Relaxed structures: R-3 BiI3(01-12) on P41212 SiO2(101)

2 cells of BiI3(01-12) on 3 of SiO2(101), with [01-1-1] along [10-1]; the film is strained by +2.9% and −1.7% in the plane and −0.1% along its normal. The learned potential PET-MAD placed the film on the substrate, for up to three pairs of terminations. DFT then relaxed up to 6 Å on each side of the interface, with the rest of the substrate held and the rest of the film rigid, and the same atoms of each slab alone.

The interface (16 Bi, 48 I, 120 O and 60 Si atoms), relaxed in r2SCAN+rVV10:
244
Lattice="0 8.4577 0 -14.861 0 0 0 0 56" pbc="T T F"
O -10.954 5.023 7.11
O -6 5.023 7.11
O -1.046 5.023 7.11
Si -10.653 5.911 8.326
Si -5.699 5.911 8.326
Si -0.746 5.911 8.326
O -10.94 7.579 8.264
O -5.987 7.579 8.264
O -1.033 7.579 8.264
O -14.038 5.942 8.866
O -9.085 5.942 8.866
O -4.131 5.942 8.866
O -12.744 0.856 9.076
O -7.79 0.856 9.076
O -2.837 0.856 9.076
O -10.305 1.629 9.076
O -5.351 1.629 9.076
O -0.398 1.629 9.076
Si -13.752 2.041 9.183
Si -8.799 2.041 9.183
Si -3.845 2.041 9.183
Si -11.224 0.254 9.311
Si -6.271 0.254 9.311
Si -1.317 0.254 9.311
O -13.29 3.469 9.528
O -8.336 3.469 9.528
O -3.382 3.469 9.528
O -11.535 5.465 9.687
O -6.581 5.465 9.687
O -1.627 5.465 9.687
Si -13.081 5.123 9.82
Si -8.128 5.123 9.82
Si -3.174 5.123 9.82
O -11.072 8.297 10.854
O -6.119 8.297 10.854
O -1.165 8.297 10.854
O -13.54 5.317 11.345
O -8.586 5.317 11.345
O -3.632 5.317 11.345
Si -10.874 0.318 12.392
Si -5.92 0.318 12.392
Si -0.966 0.318 12.392
O -11.208 1.9 12.394
O -6.254 1.9 12.394
O -1.3 1.9 12.394
O -14.292 0.077 12.823
O -9.338 0.077 12.823
O -4.385 0.077 12.823
Si -13.897 4.868 12.834
Si -8.943 4.868 12.834
Si -3.989 4.868 12.834
O -10.476 4.381 12.927
O -5.523 4.381 12.927
O -0.569 4.381 12.927
O -12.953 3.646 13.3
O -7.999 3.646 13.3
O -3.046 3.646 13.3
Si -11.42 3.158 13.393
Si -6.466 3.158 13.393
Si -1.513 3.158 13.393
O -11.815 7.95 13.404
O -6.862 7.95 13.404
O -1.908 7.95 13.404
O -13.687 6.131 13.813
O -8.733 6.131 13.813
O -3.779 6.131 13.813
Si -13.348 7.708 13.837
Si -8.395 7.708 13.837
Si -3.441 7.708 13.837
O -11.082 2.687 14.898
O -6.128 2.687 14.898
O -1.174 2.687 14.898
O -13.559 8.242 15.344
O -8.605 8.242 15.344
O -3.651 8.242 15.344
Si -10.872 3.22 16.404
Si -5.918 3.22 16.404
Si -0.964 3.22 16.404
O -11.21 4.797 16.429
O -6.256 4.797 16.429
O -1.302 4.797 16.429
O -14.292 2.978 16.838
O -9.338 2.978 16.838
O -4.385 2.978 16.838
Si -13.897 7.77 16.849
Si -8.943 7.77 16.849
Si -3.989 7.77 16.849
O -10.476 7.282 16.942
O -5.523 7.282 16.942
O -0.569 7.282 16.942
O -12.953 6.547 17.315
O -7.999 6.547 17.315
O -3.046 6.547 17.315
O -11.815 2.393 17.419
O -6.862 2.393 17.419
O -1.908 2.393 17.419
Si -11.42 6.06 17.408
Si -6.466 6.06 17.408
Si -1.513 6.06 17.408
O -13.687 0.575 17.828
O -8.733 0.575 17.828
O -3.779 0.575 17.828
Si -13.348 2.152 17.853
Si -8.395 2.152 17.853
Si -3.441 2.152 17.853
O -11.082 5.588 18.913
O -6.128 5.588 18.913
O -1.174 5.588 18.913
O -13.559 2.685 19.359
O -8.605 2.685 19.359
O -3.651 2.685 19.359
Si -10.872 6.121 20.42
Si -5.918 6.121 20.42
Si -0.964 6.121 20.42
O -11.21 7.698 20.444
O -6.256 7.698 20.444
O -1.302 7.698 20.444
Si -13.897 2.213 20.864
Si -8.943 2.213 20.864
Si -3.989 2.213 20.864
O -14.292 5.88 20.853
O -9.338 5.88 20.853
O -4.385 5.88 20.853
O -10.476 1.726 20.957
O -5.523 1.726 20.957
O -0.569 1.726 20.957
O -12.953 0.991 21.33
O -7.999 0.991 21.33
O -3.046 0.991 21.33
Si -11.42 0.503 21.423
Si -6.466 0.503 21.423
Si -1.513 0.503 21.423
O -11.815 5.295 21.434
O -6.862 5.295 21.434
O -1.908 5.295 21.434
O -13.689 3.482 21.845
O -8.73 3.474 21.84
O -3.773 3.475 21.844
Si -13.346 5.06 21.856
Si -8.397 5.052 21.877
Si -3.445 5.055 21.872
O -1.104 0.027 22.872
O -6.029 0.052 22.934
O -11.195 8.441 22.948
O -13.544 5.665 23.331
O -8.62 5.545 23.395
O -3.722 5.58 23.374
Si -0.918 0.405 24.408
Si -10.999 0.396 24.51
Si -5.868 0.418 24.515
O -11.25 1.997 24.547
O -6.152 2.014 24.607
O -0.636 4.513 24.619
O -1.342 1.934 24.691
O -14.24 0.201 24.779
Si -13.973 5.066 24.759
O -9.461 0.071 24.856
O -10.51 4.504 24.924
Si -8.97 5.003 24.883
Si -4.027 5.019 24.86
O -5.57 4.554 24.998
O -4.391 0.127 25.136
O -13.039 3.805 25.129
O -3.102 3.729 25.164
O -1.843 7.796 25.164
Si -1.541 3.385 25.337
O -8.031 3.736 25.272
Si -11.523 3.333 25.394
O -6.945 8.042 25.367
Si -6.491 3.317 25.481
O -11.938 8.089 25.606
O -13.839 6.236 25.851
O -8.738 6.207 25.922
O -3.71 6.173 25.928
Si -8.46 7.813 25.907
Si -3.26 7.734 25.954
Si -13.513 7.837 25.98
O -2.836 8.187 27.445
O -14.131 8.287 27.401
O -8.695 8.434 27.363
I -0.928 3.472 27.687
I -6.066 2.811 27.843
I -11.263 2.859 27.75
Bi -1.047 7.491 28.425
I -5.585 6.816 28.53
Bi -8.066 8.173 29.333
I -10.188 6.153 29.829
I -1.649 1.028 30.452
I -2.742 5.402 30.683
I -9.413 2.055 30.802
Bi -4.375 7.799 31.357
Bi -11.713 8.383 31.431
I -13.937 6.51 31.566
I -5.44 2.347 32.104
I -13.204 2.466 32.253
I -6.901 6.72 32.362
I -9.322 3.741 34.062
I -1.892 3.741 34.062
I -10.602 7.906 34.154
I -3.172 7.906 34.154
Bi -11.817 2.168 35.002
Bi -4.386 2.168 35.002
I -13.052 4.882 35.878
I -5.621 4.882 35.878
I -14.3 0.644 35.993
I -6.87 0.644 35.993
Bi -8.103 3.358 36.871
Bi -0.673 3.358 36.871
I -9.324 6.074 37.719
I -1.893 6.074 37.719
I -10.594 1.782 37.808
I -3.164 1.782 37.808
I -13.037 7.315 39.604
I -5.607 7.315 39.604
I -14.317 3.023 39.696
I -6.887 3.023 39.696
Bi -8.101 5.742 40.543
Bi -0.671 5.742 40.543
I -9.336 8.457 41.42
I -1.906 8.457 41.42
I -10.585 4.219 41.535
I -3.155 4.219 41.535
Bi -11.819 6.932 42.413
Bi -4.388 6.932 42.413
I -13.039 1.191 43.261
I -5.608 1.191 43.261
I -14.309 5.357 43.35
I -6.879 5.357 43.35
I -9.335 2.474 45.103
I -1.905 2.474 45.103
I -10.569 6.616 45.214
I -3.138 6.616 45.214
Bi -11.946 0.771 46.133
Bi -4.515 0.771 46.133
I -13.022 3.595 46.884
I -5.592 3.595 46.884
I -14.324 7.799 47.089
I -6.894 7.799 47.089
Bi -8.248 2.362 47.796
Bi -0.818 2.362 47.796
I -9.27 4.824 48.794
I -1.839 4.824 48.794
I -10.581 0.538 48.885
I -3.15 0.538 48.885

The strained slab of R-3 BiI3(01-12) alone (16 Bi and 48 I atoms), relaxed in r2SCAN+rVV10:
64
Lattice="0 8.4577 0 -14.861 0 0 0 0 33.6" pbc="T T F"
I -13.02 0.136 6.633
I -5.588 0.135 6.632
I -14.331 4.315 6.714
I -6.9 4.314 6.713
Bi -7.917 6.786 7.712
Bi -0.488 6.787 7.713
I -9.291 1.334 8.413
I -1.861 1.335 8.414
I -10.572 5.546 8.6
I -3.143 5.546 8.6
Bi -11.66 8.36 9.378
Bi -4.23 8.36 9.379
I -13.023 2.52 10.293
I -5.594 2.52 10.293
I -14.281 6.652 10.399
I -6.849 6.651 10.399
I -9.287 3.771 12.154
I -1.856 3.771 12.154
I -10.566 7.937 12.245
I -3.136 7.937 12.245
Bi -11.781 2.199 13.093
Bi -4.351 2.199 13.093
I -13.016 4.913 13.97
I -5.585 4.913 13.97
I -14.265 0.675 14.084
I -6.834 0.675 14.084
Bi -8.068 3.388 14.962
Bi -0.637 3.388 14.962
I -9.288 6.105 15.811
I -1.858 6.105 15.811
I -10.558 1.813 15.9
I -3.128 1.813 15.9
I -13.002 7.346 17.696
I -5.571 7.346 17.696
I -14.282 3.054 17.787
I -6.851 3.054 17.787
Bi -8.066 5.773 18.635
Bi -0.635 5.773 18.635
I -9.301 0.03 19.512
I -1.87 0.03 19.512
I -10.549 4.25 19.626
I -3.119 4.25 19.626
Bi -11.783 6.963 20.504
Bi -4.352 6.963 20.504
I -13.003 1.222 21.352
I -5.573 1.222 21.352
I -14.274 5.388 21.442
I -6.843 5.388 21.442
I -9.3 2.505 23.195
I -1.869 2.505 23.195
I -10.533 6.647 23.305
I -3.103 6.647 23.305
Bi -11.91 0.802 24.225
Bi -4.48 0.802 24.225
I -12.986 3.626 24.976
I -5.556 3.626 24.976
I -14.289 7.83 25.18
I -6.858 7.83 25.18
Bi -8.213 2.393 25.888
Bi -0.782 2.393 25.888
I -9.234 4.855 26.886
I -1.804 4.855 26.886
I -10.545 0.569 26.976
I -3.114 0.569 26.976

The interface (16 Bi, 48 I, 120 O and 60 Si atoms), relaxed in r2SCAN+rVV10:
244
Lattice="0 8.4577 0 -14.861 0 0 0 0 57.6" pbc="T T F"
O -10.954 5.023 6.537
O -6 5.023 6.537
O -1.046 5.023 6.537
O -10.94 7.579 7.691
O -5.987 7.579 7.691
O -1.033 7.579 7.691
Si -10.653 5.911 7.753
Si -5.699 5.911 7.753
Si -0.746 5.911 7.753
O -14.038 5.942 8.293
O -9.085 5.942 8.293
O -4.131 5.942 8.293
O -12.744 0.856 8.503
O -7.79 0.856 8.503
O -2.837 0.856 8.503
O -10.305 1.629 8.503
O -5.351 1.629 8.503
O -0.398 1.629 8.503
Si -13.752 2.041 8.61
Si -8.799 2.041 8.61
Si -3.845 2.041 8.61
Si -11.224 0.254 8.738
Si -6.271 0.254 8.738
Si -1.317 0.254 8.738
O -13.29 3.469 8.955
O -8.336 3.469 8.955
O -3.382 3.469 8.955
O -11.535 5.465 9.114
O -6.581 5.465 9.114
O -1.627 5.465 9.114
Si -13.081 5.123 9.247
Si -8.128 5.123 9.247
Si -3.174 5.123 9.247
O -11.072 8.297 10.281
O -6.119 8.297 10.281
O -1.165 8.297 10.281
O -13.54 5.317 10.772
O -8.586 5.317 10.772
O -3.632 5.317 10.772
Si -10.874 0.318 11.819
Si -5.92 0.318 11.819
Si -0.966 0.318 11.819
O -11.208 1.9 11.82
O -6.254 1.9 11.82
O -1.3 1.9 11.82
O -14.292 0.077 12.25
O -9.338 0.077 12.25
O -4.385 0.077 12.25
Si -13.897 4.868 12.261
Si -8.943 4.868 12.261
Si -3.989 4.868 12.261
O -10.476 4.381 12.354
O -5.523 4.381 12.354
O -0.569 4.381 12.354
O -12.953 3.646 12.727
O -7.999 3.646 12.727
O -3.046 3.646 12.727
Si -11.42 3.158 12.82
Si -6.466 3.158 12.82
Si -1.513 3.158 12.82
O -11.815 7.95 12.831
O -6.862 7.95 12.831
O -1.908 7.95 12.831
O -13.687 6.131 13.24
O -8.733 6.131 13.24
O -3.779 6.131 13.24
Si -13.348 7.708 13.264
Si -8.395 7.708 13.264
Si -3.441 7.708 13.264
O -11.082 2.687 14.325
O -6.128 2.687 14.325
O -1.174 2.687 14.325
O -13.559 8.242 14.771
O -8.605 8.242 14.771
O -3.651 8.242 14.771
Si -10.872 3.22 15.831
Si -5.918 3.22 15.831
Si -0.964 3.22 15.831
O -11.21 4.797 15.856
O -6.256 4.797 15.856
O -1.302 4.797 15.856
O -14.292 2.978 16.265
O -9.338 2.978 16.265
O -4.385 2.978 16.265
Si -13.897 7.77 16.276
Si -8.943 7.77 16.276
Si -3.989 7.77 16.276
O -10.476 7.282 16.369
O -5.523 7.282 16.369
O -0.569 7.282 16.369
O -12.953 6.547 16.742
O -7.999 6.547 16.742
O -3.046 6.547 16.742
O -11.815 2.393 16.846
O -6.862 2.393 16.846
O -1.908 2.393 16.846
Si -11.42 6.06 16.835
Si -6.466 6.06 16.835
Si -1.513 6.06 16.835
O -13.687 0.575 17.255
O -8.733 0.575 17.255
O -3.779 0.575 17.255
Si -13.348 2.152 17.28
Si -8.395 2.152 17.28
Si -3.441 2.152 17.28
O -11.082 5.588 18.34
O -6.128 5.588 18.34
O -1.174 5.588 18.34
O -13.559 2.685 18.786
O -8.605 2.685 18.786
O -3.651 2.685 18.786
Si -10.872 6.121 19.846
Si -5.918 6.121 19.846
Si -0.964 6.121 19.846
O -11.21 7.698 19.871
O -6.256 7.698 19.871
O -1.302 7.698 19.871
Si -13.897 2.213 20.291
Si -8.943 2.213 20.291
Si -3.989 2.213 20.291
O -14.292 5.88 20.28
O -9.338 5.88 20.28
O -4.385 5.88 20.28
O -10.476 1.726 20.384
O -5.523 1.726 20.384
O -0.569 1.726 20.384
O -12.953 0.991 20.757
O -7.999 0.991 20.757
O -3.046 0.991 20.757
Si -11.42 0.503 20.85
Si -6.466 0.503 20.85
Si -1.513 0.503 20.85
O -11.815 5.295 20.861
O -6.862 5.295 20.861
O -1.908 5.295 20.861
O -13.682 3.475 21.27
O -8.732 3.475 21.275
O -3.782 3.478 21.273
Si -13.352 5.055 21.288
Si -8.394 5.055 21.302
Si -3.437 5.054 21.279
O -6.072 8.453 22.294
O -1.305 0.019 22.39
O -11.007 0.053 22.365
O -13.613 5.609 22.778
O -8.615 5.562 22.824
O -3.616 5.625 22.771
Si -5.917 0.329 23.841
Si -1.095 0.339 23.97
Si -10.831 0.366 23.951
O -5.554 4.422 24.021
O -6.39 1.855 24.123
O -1.27 1.946 24.131
O -11.104 1.952 24.134
O -4.381 0.157 24.234
Si -13.948 4.991 24.23
Si -4.04 5.014 24.193
O -10.513 4.505 24.303
O -0.628 4.507 24.295
Si -8.974 5.011 24.302
O -14.428 8.394 24.275
O -9.342 0.086 24.518
O -13.028 3.676 24.454
O -3.102 3.758 24.605
O -6.835 7.711 24.59
Si -6.478 3.322 24.746
O -8.022 3.756 24.703
Si -11.5 3.338 24.805
O -11.889 7.968 24.806
Si -1.573 3.33 24.866
O -2.069 8.035 25.031
O -13.646 6.103 25.344
O -3.943 6.18 25.282
Si -13.406 7.714 25.331
O -8.782 6.161 25.404
Si -8.248 7.698 25.391
Si -3.645 7.784 25.432
O -4.242 8.238 26.845
O -13.662 8.308 26.782
O -7.896 8.232 26.855
I -5.549 3.319 27.031
I -1.216 3.104 27.287
I -11.38 3.287 27.253
Bi -6.115 0.129 28.03
Bi -13.16 0.69 28.618
I -10.8 7.496 28.825
I -8.234 2.242 29.124
I -14.571 7.146 30.26
I -4.372 1.822 30.445
I -7.302 6.907 30.449
I -3.486 6.018 30.755
I -11.834 2.432 31.06
Bi -9.422 0.686 31.328
Bi -2.322 0.073 31.571
I -0.746 2.841 32.457
I -7.819 2.861 32.683
I -11.796 4.196 34.37
I -4.366 4.196 34.37
I -10.516 8.362 34.462
I -3.086 8.362 34.462
Bi -9.302 2.624 35.309
Bi -1.871 2.624 35.309
I -8.067 5.338 36.186
I -0.636 5.338 36.186
I -14.249 1.1 36.301
I -6.818 1.1 36.301
Bi -13.015 3.813 37.179
Bi -5.585 3.813 37.179
I -11.795 6.53 38.027
I -4.364 6.53 38.027
I -10.524 2.238 38.116
I -3.094 2.238 38.116
I -8.081 7.771 39.912
I -0.65 7.771 39.912
I -14.232 3.479 40.004
I -6.801 3.479 40.004
Bi -13.017 6.198 40.851
Bi -5.586 6.198 40.851
I -11.782 0.455 41.728
I -4.351 0.455 41.728
I -10.533 4.675 41.843
I -3.103 4.675 41.843
Bi -9.3 7.388 42.721
Bi -1.869 7.388 42.721
I -8.079 1.647 43.569
I -0.649 1.647 43.569
I -14.239 5.813 43.658
I -6.809 5.813 43.658
I -11.86 2.906 45.423
I -4.43 2.906 45.423
I -10.558 7.087 45.536
I -3.127 7.087 45.536
Bi -9.485 1.422 46.322
Bi -2.054 1.422 46.322
I -8.141 4.048 47.249
I -0.71 4.048 47.249
I -14.303 8.25 47.405
I -6.872 8.25 47.405
Bi -13.255 2.312 48.444
Bi -5.825 2.312 48.444
I -10.575 0.97 49.18
I -3.145 0.97 49.18
I -14.259 2.179 51.099
I -6.828 2.179 51.099

The strained slab of R-3 BiI3(01-12) alone (16 Bi and 48 I atoms), relaxed in r2SCAN+rVV10:
64
Lattice="0 8.4577 0 -14.861 0 0 0 0 38.4" pbc="T T F"
I -11.77 7.846 7.125
I -4.339 7.849 7.125
I -8.019 0.613 9.035
I -0.589 0.61 9.036
Bi -12.784 7.728 9.768
Bi -5.354 7.729 9.768
I -11.731 1.775 10.794
I -4.3 1.774 10.795
I -10.466 5.983 10.948
I -3.039 5.982 10.949
Bi -9.11 0.141 11.895
Bi -1.681 0.14 11.895
I -8.048 2.935 12.679
I -0.618 2.934 12.678
I -14.168 7.111 12.784
I -6.737 7.11 12.784
I -11.793 4.201 14.556
I -4.363 4.201 14.556
I -10.514 8.367 14.647
I -3.083 8.367 14.647
Bi -9.299 2.628 15.495
Bi -1.868 2.628 15.495
I -8.064 5.342 16.372
I -0.634 5.342 16.372
I -14.246 1.105 16.486
I -6.815 1.105 16.486
Bi -13.012 3.818 17.364
Bi -5.582 3.818 17.364
I -11.792 6.535 18.212
I -4.361 6.535 18.212
I -10.521 2.243 18.302
I -3.091 2.243 18.302
I -8.078 7.775 20.098
I -0.648 7.775 20.098
I -14.229 3.483 20.189
I -6.798 3.483 20.189
Bi -13.014 6.202 21.037
Bi -5.584 6.202 21.037
I -11.779 0.459 21.913
I -4.349 0.459 21.913
I -10.531 4.679 22.028
I -3.1 4.679 22.028
Bi -9.297 7.392 22.906
Bi -1.867 7.392 22.906
I -8.077 1.652 23.754
I -0.646 1.652 23.754
I -14.237 5.817 23.844
I -6.806 5.817 23.844
I -11.857 2.911 25.608
I -4.427 2.911 25.608
I -10.555 7.092 25.721
I -3.125 7.092 25.721
Bi -9.482 1.427 26.507
Bi -2.052 1.427 26.507
I -8.138 4.052 27.434
I -0.708 4.052 27.434
I -14.3 8.255 27.59
I -6.87 8.255 27.59
Bi -13.253 2.316 28.629
Bi -5.822 2.316 28.629
I -10.572 0.975 29.366
I -3.142 0.975 29.366
I -14.256 2.183 31.285
I -6.825 2.183 31.285
